Relaxed structures: P21/c Co2Al9(001) on Fm-3m TiN(100)

1 cell of Co2Al9(001) on 4 of TiN(100), with [010] along [011]; the film is strained by −2.3% and −3.7% in the plane and +2.0% along its normal. The learned potential PET-MAD placed the film on the substrate, for up to three pairs of terminations. DFT then relaxed up to 6 Å on each side of the interface, with the rest of the substrate held and the rest of the film rigid, and the same atoms of each slab alone.

The interface (27 Al, 6 Co, 24 N and 24 Ti atoms), relaxed in r2SCAN+rVV10:
81
Lattice="5.9858 0 0 0 5.9858 0 0 0 38.4" pbc="T T F"
N 0.001 0 7.029
N 2.994 0 7.029
N 0.001 2.993 7.029
N 2.994 2.993 7.029
Ti 1.496 1.494 7.211
Ti 4.489 1.494 7.211
Ti 1.496 4.487 7.211
Ti 4.489 4.487 7.211
N 1.496 1.495 9.192
N 4.489 1.495 9.192
Ti 2.991 2.991 9.212
Ti 5.984 2.991 9.212
N 1.496 4.488 9.192
N 4.489 4.488 9.192
Ti 2.991 5.984 9.212
Ti 5.984 5.984 9.212
Ti 1.494 1.496 11.292
Ti 4.487 1.496 11.292
N -0.001 2.992 11.322
N 2.992 2.992 11.322
Ti 1.494 4.489 11.292
Ti 4.487 4.489 11.292
N -0.001 5.984 11.322
N 2.992 5.984 11.322
Ti 2.99 -0.001 13.444
N 1.495 1.496 13.397
N 4.489 1.496 13.399
Ti 0.001 2.993 13.446
Ti 2.991 2.992 13.438
N 1.495 4.489 13.398
N 4.488 4.489 13.399
Ti 0 5.985 13.436
N 0 0 15.511
N 2.993 0.001 15.506
Ti 1.499 1.495 15.52
Ti 4.487 1.493 15.52
N 2.993 2.993 15.51
N 5.985 2.993 15.539
Ti 1.499 4.495 15.52
Ti 4.485 4.491 15.52
Ti 2.993 0 17.521
Ti 5.983 0.003 17.53
Ti 0.005 2.995 17.548
Ti 2.995 2.993 17.528
N 1.497 1.495 17.672
N 4.49 1.499 17.679
N 1.499 4.492 17.667
N 4.49 4.488 17.676
Al 4.428 1.396 19.645
Al 1.608 1.455 19.634
Al 1.558 4.586 19.626
Al 4.406 4.567 19.636
Al 5.974 2.997 20.881
Co 2.996 5.979 20.907
Al 1.197 0.965 22.325
Al 2.056 4.111 22.305
Al 3.901 1.843 22.422
Al 4.747 4.973 22.444
Co 5.96 2.973 23.157
Al 3.026 5.944 24.333
Al 0.663 4.721 24.524
Al 5.461 1.076 24.557
Al 1.842 2.37 24.551
Al 4.295 3.464 24.905
Co 1.317 0.449 26
Al 3.401 1.361 26.574
Al 2.355 4.398 26.574
Al 0.397 2.47 26.867
Al 5.353 5.43 26.901
Co 4.31 3.396 27.448
Al 1.278 0.382 28.484
Al 2.462 2.732 28.783
Al 4.822 1.454 28.882
Al 3.608 5.08 28.91
Al 0.026 3.893 29.199
Co 2.932 0.844 30.246
Al 1.074 1.993 31.055
Al 1.66 5.103 31.1
Al 3.968 2.641 31.283
Al 4.647 5.734 31.37
Co 5.847 3.842 31.524

The strained slab of P21/c Co2Al9(001) alone (27 Al and 6 Co atoms), relaxed in r2SCAN+rVV10:
33
Lattice="5.9858 0 0 0 5.9858 0 0 0 25.6" pbc="T T F"
Al 3.578 4.151 7.146
Al 1.089 5.385 7.055
Al 4.866 0.648 7.231
Al 2.327 1.947 7.163
Al 5.913 3.043 7.74
Co 2.937 0.04 8.463
Al 0.882 0.96 9.296
Al 1.96 3.984 9.289
Al 3.876 2.064 9.444
Al 4.923 5.035 9.452
Co 5.935 3.005 10.168
Al 2.985 5.967 11.121
Al 1.811 2.382 11.535
Al 0.645 4.729 11.544
Al 5.447 1.086 11.565
Al 4.289 3.496 11.884
Co 1.342 0.456 12.958
Al 3.426 1.367 13.532
Al 2.38 4.404 13.532
Al 0.422 2.477 13.825
Al 5.378 5.437 13.859
Co 4.335 3.402 14.406
Al 1.303 0.389 15.442
Al 2.487 2.739 15.741
Al 4.847 1.461 15.84
Al 3.633 5.087 15.868
Al 0.051 3.899 16.157
Co 2.957 0.851 17.204
Al 1.099 2 18.014
Al 1.685 5.11 18.058
Al 3.993 2.647 18.241
Al 4.672 5.741 18.328
Co 5.872 3.848 18.482

The interface (27 Al, 6 Co, 24 N and 24 Ti atoms), relaxed in r2SCAN+rVV10:
81
Lattice="5.9858 0 0 0 5.9858 0 0 0 38.4" pbc="T T F"
N 0.001 0 7.194
N 2.994 0 7.194
N 0.001 2.993 7.194
N 2.994 2.993 7.194
Ti 1.496 1.494 7.377
Ti 4.489 1.494 7.377
Ti 1.496 4.487 7.377
Ti 4.489 4.487 7.377
N 1.496 1.495 9.357
N 4.489 1.495 9.357
Ti 2.991 2.991 9.377
Ti 5.984 2.991 9.377
N 1.496 4.488 9.357
N 4.489 4.488 9.357
Ti 2.991 5.984 9.377
Ti 5.984 5.984 9.377
Ti 1.494 1.496 11.458
Ti 4.487 1.496 11.458
N -0.001 2.992 11.487
N 2.992 2.992 11.487
Ti 1.494 4.489 11.458
Ti 4.487 4.489 11.458
N -0.001 5.984 11.487
N 2.992 5.984 11.487
Ti 2.991 0.012 13.598
Ti 5.982 0.01 13.595
N 1.494 1.501 13.591
N 4.489 1.502 13.576
Ti 2.998 2.99 13.602
Ti 5.983 2.989 13.594
N 1.496 4.492 13.557
N 4.487 4.491 13.56
N 2.989 0.01 15.708
N 5.983 0.006 15.685
Ti 1.493 1.503 15.727
Ti 4.484 1.515 15.709
N 0 2.996 15.729
N 2.989 2.994 15.732
Ti 1.497 4.481 15.673
Ti 4.484 4.495 15.665
N 1.517 4.476 17.736
N 4.478 4.51 17.739
Ti 5.952 5.951 17.707
N 1.479 1.47 17.798
Ti 3.007 3.043 17.805
Ti 0.03 3.054 17.806
Ti 2.977 5.97 17.758
N 4.466 1.522 17.875
Co 1.195 1.048 19.634
Al 4.802 1.679 19.941
Al 0.002 4.991 20.311
Al 2.927 5.638 20.614
Al 2.035 2.93 20.662
Co 4.144 3.697 21.209
Al 1.151 0.777 22.224
Al 3.676 1.792 22.581
Al 0.005 3.125 22.556
Al 4.817 5.422 22.654
Al 2.497 4.211 23.008
Co 5.521 1.209 24.012
Al 1.6 2.146 24.621
Al 0.57 5.168 24.612
Al 3.559 0.249 24.912
Al 4.587 3.246 24.863
Co 2.531 4.193 25.499
Al 5.475 1.165 26.55
Al 3.02 2.27 26.901
Al 0.64 3.566 26.858
Al 1.829 5.904 26.904
Al 4.187 4.685 27.306
Co 1.146 1.659 28.256
Al 5.07 2.6 28.958
Al 0.108 5.628 28.966
Al 3.157 0.692 29.145
Al 2.067 3.701 29.114
Co 4.117 4.625 29.91
Al 1.108 1.616 30.688
Al 3.525 2.728 31.229
Al 0.034 4.004 31.18
Al 4.782 0.479 31.289
Al 2.285 5.26 31.339

The strained slab of P21/c Co2Al9(001) alone (27 Al and 6 Co atoms), relaxed in r2SCAN+rVV10:
33
Lattice="5.9858 0 0 0 5.9858 0 0 0 25.6" pbc="T T F"
Co 1.07 0.853 7.04
Al 5.31 2.232 7.163
Al 5.647 5.127 7.199
Al 2.403 2.595 7.449
Al 2.752 5.44 7.491
Co 4.13 3.817 8.343
Al 1.19 0.775 9.376
Al 0.023 3.179 9.701
Al 3.672 1.906 9.806
Al 4.795 5.476 9.812
Al 2.458 4.241 10.115
Co 5.503 1.253 11.17
Al 1.586 2.206 11.742
Al 0.588 5.228 11.734
Al 4.585 3.307 12.019
Al 3.53 0.277 12.058
Co 2.517 4.223 12.65
Al 5.46 1.195 13.701
Al 0.625 3.597 14.009
Al 3.005 2.301 14.052
Al 1.814 5.934 14.055
Al 4.173 4.715 14.457
Co 1.132 1.689 15.407
Al 5.055 2.631 16.109
Al 0.094 5.658 16.117
Al 3.142 0.723 16.297
Al 2.052 3.731 16.265
Co 4.102 4.655 17.061
Al 1.094 1.646 17.84
Al 0.019 4.034 18.331
Al 4.768 0.51 18.44
Al 3.511 2.758 18.38
Al 2.27 5.29 18.49
